Relaxed structures from a DFT study of NH2NH adsorbed on Rh(111) precovered with 3.0 CH2CHCH2 per nm²

They can include metastable forms and reference structures, such as a clean host or a free molecule. Learned potentials proposed many of the starting structures, and made any amorphous part.

A slab (C9H18N2Rh64), relaxed in rev-vdW-DF2 with the first 32 atoms held:
93
Lattice="10.7803 0 0 -5.3901 9.336 0 0 0 22.5" pbc="T T F"
Rh 0 1.556 6
Rh 2.695 1.556 6
Rh 5.39 1.556 6
Rh 8.085 1.556 6
Rh -1.347 3.89 6
Rh 1.347 3.89 6
Rh 4.043 3.89 6
Rh 6.738 3.89 6
Rh -2.695 6.224 6
Rh 0 6.224 6
Rh 2.695 6.224 6
Rh 5.39 6.224 6
Rh -4.043 8.558 6
Rh -1.348 8.558 6
Rh 1.348 8.558 6
Rh 4.043 8.558 6
Rh 1.347 0.778 8.2
Rh 4.043 0.778 8.2
Rh 6.738 0.778 8.2
Rh 9.433 0.778 8.2
Rh 0 3.112 8.2
Rh 2.695 3.112 8.2
Rh 5.39 3.112 8.2
Rh 8.085 3.112 8.2
Rh -1.347 5.446 8.2
Rh 1.347 5.446 8.2
Rh 4.043 5.446 8.2
Rh 6.738 5.446 8.2
Rh -2.695 7.78 8.2
Rh 0 7.78 8.2
Rh 2.695 7.78 8.2
Rh 5.39 7.78 8.2
Rh 4.035 2.34 10.347
Rh 2.7 0 10.368
Rh 5.385 0.003 10.42
Rh -1.353 2.346 10.354
Rh 1.341 2.343 10.362
Rh 6.737 2.331 10.355
Rh -2.695 4.672 10.414
Rh -0.002 4.669 10.383
Rh 2.685 4.666 10.444
Rh 5.381 4.674 10.36
Rh -4.037 6.994 10.357
Rh -1.343 7.003 10.386
Rh 1.349 6.996 10.37
Rh 4.036 7.004 10.383
Rh 2.696 9.331 10.373
Rh 5.381 9.321 10.378
Rh -0.016 1.538 12.48
Rh 2.654 1.544 12.493
Rh 8.089 1.551 12.498
Rh 0.015 6.239 12.509
Rh 5.403 6.23 12.497
Rh -4.058 8.572 12.496
Rh 1.331 8.59 12.517
Rh 5.354 1.572 12.587
Rh -1.342 3.86 12.603
Rh 4.039 3.871 12.592
Rh 6.773 3.911 12.56
Rh -2.695 6.242 12.62
Rh 2.716 6.236 12.626
Rh 1.344 3.886 12.737
Rh -1.341 8.565 12.739
Rh 4.046 8.564 12.733
N 4.932 2.858 14.174
N 6.147 3.534 14.567
C -1.019 3.555 14.668
C 0.295 4.176 14.737
C 2.928 6.606 14.698
C -2.65 6.657 14.689
C 3.178 8.045 14.718
C -2.321 8.081 14.701
C 1.527 3.469 14.819
C -0.993 8.576 14.839
C 4.472 8.629 14.822
H -1.027 2.484 14.916
H 2.31 8.694 14.904
H -3.148 8.788 14.86
H 1.49 2.391 15.023
H 4.382 2.551 14.988
H 0.308 5.251 14.961
H 6.782 2.903 15.076
H 5.95 4.383 15.114
H -1.87 6.029 15.138
H 3.776 6 15.056
H -3.648 6.429 15.095
H -0.204 7.871 15.125
H 5.314 7.979 15.085
H 4.551 0.258 15.205
H 9.954 0.32 15.187
H 2.401 3.986 15.222
H -1.822 4.1 15.18
H 1.984 6.315 15.177

A slab (C9H18N2Rh64), relaxed in rev-vdW-DF2 with the first 32 atoms held:
93
Lattice="10.7803 0 0 -5.3901 9.336 0 0 0 22.5" pbc="T T F"
Rh 0 1.556 6
Rh 2.695 1.556 6
Rh 5.39 1.556 6
Rh 8.085 1.556 6
Rh -1.347 3.89 6
Rh 1.347 3.89 6
Rh 4.043 3.89 6
Rh 6.738 3.89 6
Rh -2.695 6.224 6
Rh 0 6.224 6
Rh 2.695 6.224 6
Rh 5.39 6.224 6
Rh -4.043 8.558 6
Rh -1.348 8.558 6
Rh 1.348 8.558 6
Rh 4.043 8.558 6
Rh 1.347 0.778 8.2
Rh 4.043 0.778 8.2
Rh 6.738 0.778 8.2
Rh 9.433 0.778 8.2
Rh 0 3.112 8.2
Rh 2.695 3.112 8.2
Rh 5.39 3.112 8.2
Rh 8.085 3.112 8.2
Rh -1.347 5.446 8.2
Rh 1.347 5.446 8.2
Rh 4.043 5.446 8.2
Rh 6.738 5.446 8.2
Rh -2.695 7.78 8.2
Rh 0 7.78 8.2
Rh 2.695 7.78 8.2
Rh 5.39 7.78 8.2
Rh 2.692 0.005 10.382
Rh 5.387 0.018 10.395
Rh -1.331 2.336 10.368
Rh 1.346 2.343 10.382
Rh 4.027 2.344 10.365
Rh 6.738 2.335 10.362
Rh -2.695 4.67 10.383
Rh 0.01 4.677 10.38
Rh 2.71 4.666 10.415
Rh 5.384 4.683 10.383
Rh -4.038 7.002 10.383
Rh -1.349 7.01 10.383
Rh 1.342 6.998 10.376
Rh 4.042 6.995 10.383
Rh -5.382 9.327 10.37
Rh 2.697 9.323 10.356
Rh 8.1 1.531 12.508
Rh -1.344 3.862 12.503
Rh 6.794 3.895 12.543
Rh -4.031 8.545 12.495
Rh 1.331 8.605 12.503
Rh -0.03 1.517 12.607
Rh 2.627 1.569 12.629
Rh 5.358 1.57 12.597
Rh 1.346 3.916 12.608
Rh 4.054 3.884 12.59
Rh -2.695 6.19 12.608
Rh -0.028 6.254 12.621
Rh 2.644 6.256 12.602
Rh 5.395 6.257 12.625
Rh 4.03 8.547 12.609
Rh -1.346 8.586 12.607
N 4.974 2.859 14.175
N 6.209 3.509 14.544
C 0.501 1.296 14.643
C 1.752 2.05 14.613
C -2.096 5.928 14.629
C -0.882 6.741 14.61
C 5.164 6.832 14.649
C 2.676 6.985 14.605
C 3.964 7.676 14.597
C 1.647 3.51 14.663
C -1.05 8.196 14.664
H -1.938 4.874 14.906
H 1.826 7.623 14.884
H 0.601 0.251 14.961
H 4.448 2.546 15.002
H 6.845 2.859 15.025
H 2.534 4.032 15.039
H 0.038 6.306 15.039
H 6.063 7.338 15.024
H -0.186 8.762 15.037
H 2.637 1.563 15.067
H -0.349 1.798 15.136
H 0.719 3.892 15.118
H 6.047 4.359 15.101
H 2.648 6.024 15.144
H -1.993 8.536 15.122
H 4.005 8.678 15.057
H 4.989 5.878 15.183
H -2.953 6.367 15.164

A slab (C9H18N2Rh64), relaxed in rev-vdW-DF2 with the first 32 atoms held:
93
Lattice="10.7803 0 0 -5.3901 9.336 0 0 0 22.5" pbc="T T F"
Rh 0 1.556 6
Rh 2.695 1.556 6
Rh 5.39 1.556 6
Rh 8.085 1.556 6
Rh -1.347 3.89 6
Rh 1.347 3.89 6
Rh 4.043 3.89 6
Rh 6.738 3.89 6
Rh -2.695 6.224 6
Rh 0 6.224 6
Rh 2.695 6.224 6
Rh 5.39 6.224 6
Rh -4.043 8.558 6
Rh -1.348 8.558 6
Rh 1.348 8.558 6
Rh 4.043 8.558 6
Rh 1.347 0.778 8.2
Rh 4.043 0.778 8.2
Rh 6.738 0.778 8.2
Rh 9.433 0.778 8.2
Rh 0 3.112 8.2
Rh 2.695 3.112 8.2
Rh 5.39 3.112 8.2
Rh 8.085 3.112 8.2
Rh -1.347 5.446 8.2
Rh 1.347 5.446 8.2
Rh 4.043 5.446 8.2
Rh 6.738 5.446 8.2
Rh -2.695 7.78 8.2
Rh 0 7.78 8.2
Rh 2.695 7.78 8.2
Rh 5.39 7.78 8.2
Rh 4.033 2.341 10.341
Rh -0.001 0.004 10.398
Rh 5.38 0.006 10.409
Rh 8.085 0 10.364
Rh -1.348 2.338 10.361
Rh 1.346 2.338 10.357
Rh 6.736 2.334 10.353
Rh -2.687 4.655 10.413
Rh 0.003 4.669 10.388
Rh 2.695 4.682 10.434
Rh 5.385 4.68 10.36
Rh -4.045 7.01 10.37
Rh -1.342 7.01 10.372
Rh 1.357 6.993 10.377
Rh 4.038 7.01 10.373
Rh -2.699 9.333 10.374
Rh -0.018 1.543 12.511
Rh 2.643 1.558 12.487
Rh 8.071 1.557 12.498
Rh -2.697 6.221 12.501
Rh 0 6.242 12.511
Rh 5.415 6.25 12.505
Rh 1.32 8.587 12.503
Rh 5.357 1.566 12.582
Rh 4.026 3.839 12.567
Rh 1.342 3.91 12.604
Rh 6.766 3.913 12.576
Rh -4.043 8.548 12.624
Rh 4.009 8.588 12.61
Rh -1.359 3.895 12.714
Rh 2.746 6.237 12.749
Rh -1.347 8.555 12.741
N 4.887 2.827 14.166
N 6.079 3.529 14.571
C -0.213 3.197 14.657
C 1.104 3.79 14.691
C 3.553 5.988 14.721
C 2.819 7.207 14.749
C 3.524 8.492 14.663
C -3.625 8.551 14.693
C -2.247 9.035 14.713
H -0.28 2.1 14.759
C -1.417 3.946 14.825
H 4.651 6.102 14.782
C -1.082 8.227 14.835
H 3.257 0.778 14.889
H 8.312 0.023 14.97
H 4.34 2.515 14.981
H 6.701 2.909 15.105
H 1.9 3.136 15.073
H 5.856 4.374 15.115
H 1.128 4.802 15.115
H -1.202 7.171 15.102
H 1.785 7.196 15.111
H -3.751 7.522 15.064
H -4.343 9.247 15.148
H 8.506 3.399 15.222
H -1.329 4.971 15.2
H 3.168 5.087 15.197
H 4.509 8.49 15.15
H -0.157 8.689 15.191

A slab (C9H18N2Rh64), relaxed in rev-vdW-DF2 with the first 32 atoms held:
93
Lattice="10.7803 0 0 -5.3901 9.336 0 0 0 22.5" pbc="T T F"
Rh 0 1.556 6
Rh 2.695 1.556 6
Rh 5.39 1.556 6
Rh 8.085 1.556 6
Rh -1.347 3.89 6
Rh 1.347 3.89 6
Rh 4.043 3.89 6
Rh 6.738 3.89 6
Rh -2.695 6.224 6
Rh 0 6.224 6
Rh 2.695 6.224 6
Rh 5.39 6.224 6
Rh -4.043 8.558 6
Rh -1.348 8.558 6
Rh 1.348 8.558 6
Rh 4.043 8.558 6
Rh 1.347 0.778 8.2
Rh 4.043 0.778 8.2
Rh 6.738 0.778 8.2
Rh 9.433 0.778 8.2
Rh 0 3.112 8.2
Rh 2.695 3.112 8.2
Rh 5.39 3.112 8.2
Rh 8.085 3.112 8.2
Rh -1.347 5.446 8.2
Rh 1.347 5.446 8.2
Rh 4.043 5.446 8.2
Rh 6.738 5.446 8.2
Rh -2.695 7.78 8.2
Rh 0 7.78 8.2
Rh 2.695 7.78 8.2
Rh 5.39 7.78 8.2
Rh 4.038 2.33 10.348
Rh 0.01 0.005 10.35
Rh 2.693 0 10.382
Rh 1.34 2.348 10.387
Rh 6.739 2.339 10.395
Rh 9.416 2.331 10.381
Rh -0.011 4.679 10.383
Rh 2.668 4.664 10.372
Rh 5.385 4.675 10.386
Rh 8.078 4.677 10.37
Rh -4.046 7.008 10.386
Rh -1.356 7.012 10.394
Rh 1.34 7.013 10.392
Rh 4.049 6.986 10.376
Rh 0.002 9.332 10.377
Rh 2.697 9.333 10.358
Rh -0.051 1.558 12.501
Rh 5.361 1.595 12.491
Rh -1.396 3.892 12.521
Rh 3.995 3.877 12.499
Rh 2.688 6.227 12.503
Rh -2.704 6.26 12.504
Rh 4.055 8.554 12.483
Rh 2.69 1.556 12.608
Rh 6.705 3.904 12.63
Rh -0.018 6.246 12.608
Rh -4.092 8.601 12.602
Rh -1.338 8.586 12.626
Rh 1.366 8.574 12.593
Rh 8.061 1.561 12.65
Rh 1.316 3.888 12.707
Rh 5.361 6.229 12.73
C 2.661 0.674 14.593
N 7.633 1.11 14.592
N 1.801 9.072 14.601
C -1.528 9.174 14.645
C -4.019 9.317 14.608
H -0.796 3.958 14.746
C 6.503 4.227 14.701
C 0.134 4.552 14.66
C 6.25 5.663 14.718
C -0.008 5.99 14.697
C 1.356 3.846 14.833
C 4.959 6.254 14.826
H 0.506 0.606 14.886
H 6.804 1.659 14.867
H 7.123 6.307 14.9
H 2.595 8.484 14.885
H 4.736 0.4 15.007
H 2.739 1.667 15.063
H 5.656 3.621 15.06
H 4.116 5.604 15.087
H -0.97 6.343 15.086
H 0.853 6.523 15.125
H 1.278 2.821 15.199
H 7.459 3.925 15.151
H 2.222 4.401 15.209
H 4.877 7.278 15.201
H -1.647 8.215 15.172
H -4.028 8.366 15.165
H 1.009 8.917 15.239

A slab (C9H18N2Rh64), relaxed in rev-vdW-DF2 with the first 32 atoms held:
93
Lattice="10.7803 0 0 -5.3901 9.336 0 0 0 22.5" pbc="T T F"
Rh 0 1.556 6
Rh 2.695 1.556 6
Rh 5.39 1.556 6
Rh 8.085 1.556 6
Rh -1.347 3.89 6
Rh 1.347 3.89 6
Rh 4.043 3.89 6
Rh 6.738 3.89 6
Rh -2.695 6.224 6
Rh 0 6.224 6
Rh 2.695 6.224 6
Rh 5.39 6.224 6
Rh -4.043 8.558 6
Rh -1.348 8.558 6
Rh 1.348 8.558 6
Rh 4.043 8.558 6
Rh 1.347 0.778 8.2
Rh 4.043 0.778 8.2
Rh 6.738 0.778 8.2
Rh 9.433 0.778 8.2
Rh 0 3.112 8.2
Rh 2.695 3.112 8.2
Rh 5.39 3.112 8.2
Rh 8.085 3.112 8.2
Rh -1.347 5.446 8.2
Rh 1.347 5.446 8.2
Rh 4.043 5.446 8.2
Rh 6.738 5.446 8.2
Rh -2.695 7.78 8.2
Rh 0 7.78 8.2
Rh 2.695 7.78 8.2
Rh 5.39 7.78 8.2
Rh -1.345 7.011 10.337
Rh 2.682 0.018 10.422
Rh 5.394 0.008 10.372
Rh 8.072 0.003 10.388
Rh 1.348 2.334 10.366
Rh 4.031 2.343 10.39
Rh 6.729 2.338 10.358
Rh 9.423 2.338 10.384
Rh -0.001 4.648 10.382
Rh 2.695 4.68 10.393
Rh 5.379 4.68 10.42
Rh 8.081 4.658 10.355
Rh 1.356 7.008 10.382
Rh 4.031 6.997 10.375
Rh 6.725 6.999 10.351
Rh 5.38 9.332 10.361
Rh -0.004 1.538 12.511
Rh 5.398 1.553 12.5
Rh 1.325 3.891 12.506
Rh 6.73 3.92 12.512
Rh -2.647 6.21 12.469
Rh -0.03 6.209 12.484
Rh -1.358 8.547 12.51
Rh 4.01 8.589 12.48
Rh 8.082 1.567 12.625
Rh 4.074 3.894 12.626
Rh 2.662 6.234 12.645
Rh -4.034 8.521 12.595
Rh 2.673 1.541 12.696
Rh -1.348 3.893 12.731
Rh 5.4 6.261 12.667
Rh 1.306 8.559 12.742
N 6.152 7.42 14.237
C 8.203 1.978 14.693
C 2.818 2.746 14.702
C 8.437 3.418 14.69
C 4.068 3.482 14.699
C 2.304 6.559 14.699
H -3.84 6.933 14.683
C 2.701 1.331 14.815
H 1.905 3.343 14.845
C -1.059 4.012 14.839
H 7.553 4.063 14.829
C 1.932 7.973 14.766
C 0.595 8.46 14.772
H 4.76 8.696 14.838
H -0.227 7.748 14.915
H 4.951 2.891 14.984
H 1.508 5.866 15.012
H 3.589 0.768 15.12
H 9.047 1.402 15.102
H 7.242 1.681 15.134
H 2.709 8.675 15.079
H 5.791 0.119 15.181
H 1.755 0.904 15.163
H -0.236 3.368 15.168
H 4.044 4.46 15.19
H -0.989 5.051 15.175
H 3.258 6.326 15.191
N 5.454 8.081 15.29
H 4.953 7.389 15.864

A slab (C9H15Rh64), relaxed in rev-vdW-DF2 with the first 32 atoms held:
88
Lattice="10.7803 0 0 -5.3901 9.336 0 0 0 22.5" pbc="T T F"
Rh 0 1.556 6
Rh 2.695 1.556 6
Rh 5.39 1.556 6
Rh 8.085 1.556 6
Rh -1.347 3.89 6
Rh 1.347 3.89 6
Rh 4.043 3.89 6
Rh 6.738 3.89 6
Rh -2.695 6.224 6
Rh 0 6.224 6
Rh 2.695 6.224 6
Rh 5.39 6.224 6
Rh -4.043 8.558 6
Rh -1.348 8.558 6
Rh 1.348 8.558 6
Rh 4.043 8.558 6
Rh 1.347 0.778 8.2
Rh 4.043 0.778 8.2
Rh 6.738 0.778 8.2
Rh 9.433 0.778 8.2
Rh 0 3.112 8.2
Rh 2.695 3.112 8.2
Rh 5.39 3.112 8.2
Rh 8.085 3.112 8.2
Rh -1.347 5.446 8.2
Rh 1.347 5.446 8.2
Rh 4.043 5.446 8.2
Rh 6.738 5.446 8.2
Rh -2.695 7.78 8.2
Rh 0 7.78 8.2
Rh 2.695 7.78 8.2
Rh 5.39 7.78 8.2
Rh 4.033 2.341 10.348
Rh 2.695 0 10.369
Rh -1.35 2.345 10.359
Rh 1.339 2.343 10.368
Rh 6.738 2.332 10.352
Rh -2.684 4.679 10.391
Rh -0.006 4.669 10.383
Rh 2.669 4.676 10.412
Rh 5.383 4.676 10.357
Rh -4.037 6.997 10.363
Rh -1.345 7.002 10.391
Rh 1.348 6.995 10.366
Rh 4.035 7.007 10.387
Rh -0.009 9.319 10.39
Rh 2.699 9.33 10.374
Rh 5.383 9.322 10.383
Rh -0.014 1.541 12.487
Rh 2.706 1.574 12.503
Rh 5.384 1.581 12.516
Rh 8.061 1.572 12.507
Rh 4.061 3.889 12.517
Rh 6.727 3.89 12.518
Rh 0.014 6.239 12.509
Rh 5.407 6.198 12.511
Rh -4.053 8.581 12.5
Rh 1.335 8.582 12.511
Rh -1.353 3.861 12.609
Rh -2.694 6.234 12.633
Rh 2.711 6.241 12.631
Rh 1.354 3.886 12.726
Rh -1.345 8.578 12.717
Rh 4.054 8.568 12.729
C -0.971 3.54 14.665
C 0.345 4.158 14.736
C 2.921 6.639 14.697
C -2.578 6.681 14.695
C -2.306 8.115 14.692
C 3.206 8.071 14.723
C 1.575 3.449 14.809
C 4.518 8.613 14.817
C -1.004 8.676 14.823
H -3.163 8.79 14.838
H -0.982 2.466 14.902
H 2.361 8.744 14.924
H 1.541 2.371 15.005
H 0.359 5.23 14.969
H 3.75 6.008 15.052
H -1.758 6.083 15.111
H -3.552 6.394 15.116
H 5.339 7.932 15.067
H -0.182 8.015 15.121
H 10.036 0.298 15.188
H 4.491 0.376 15.157
H 2.459 3.953 15.207
H -1.784 4.071 15.172
H 1.967 6.372 15.168
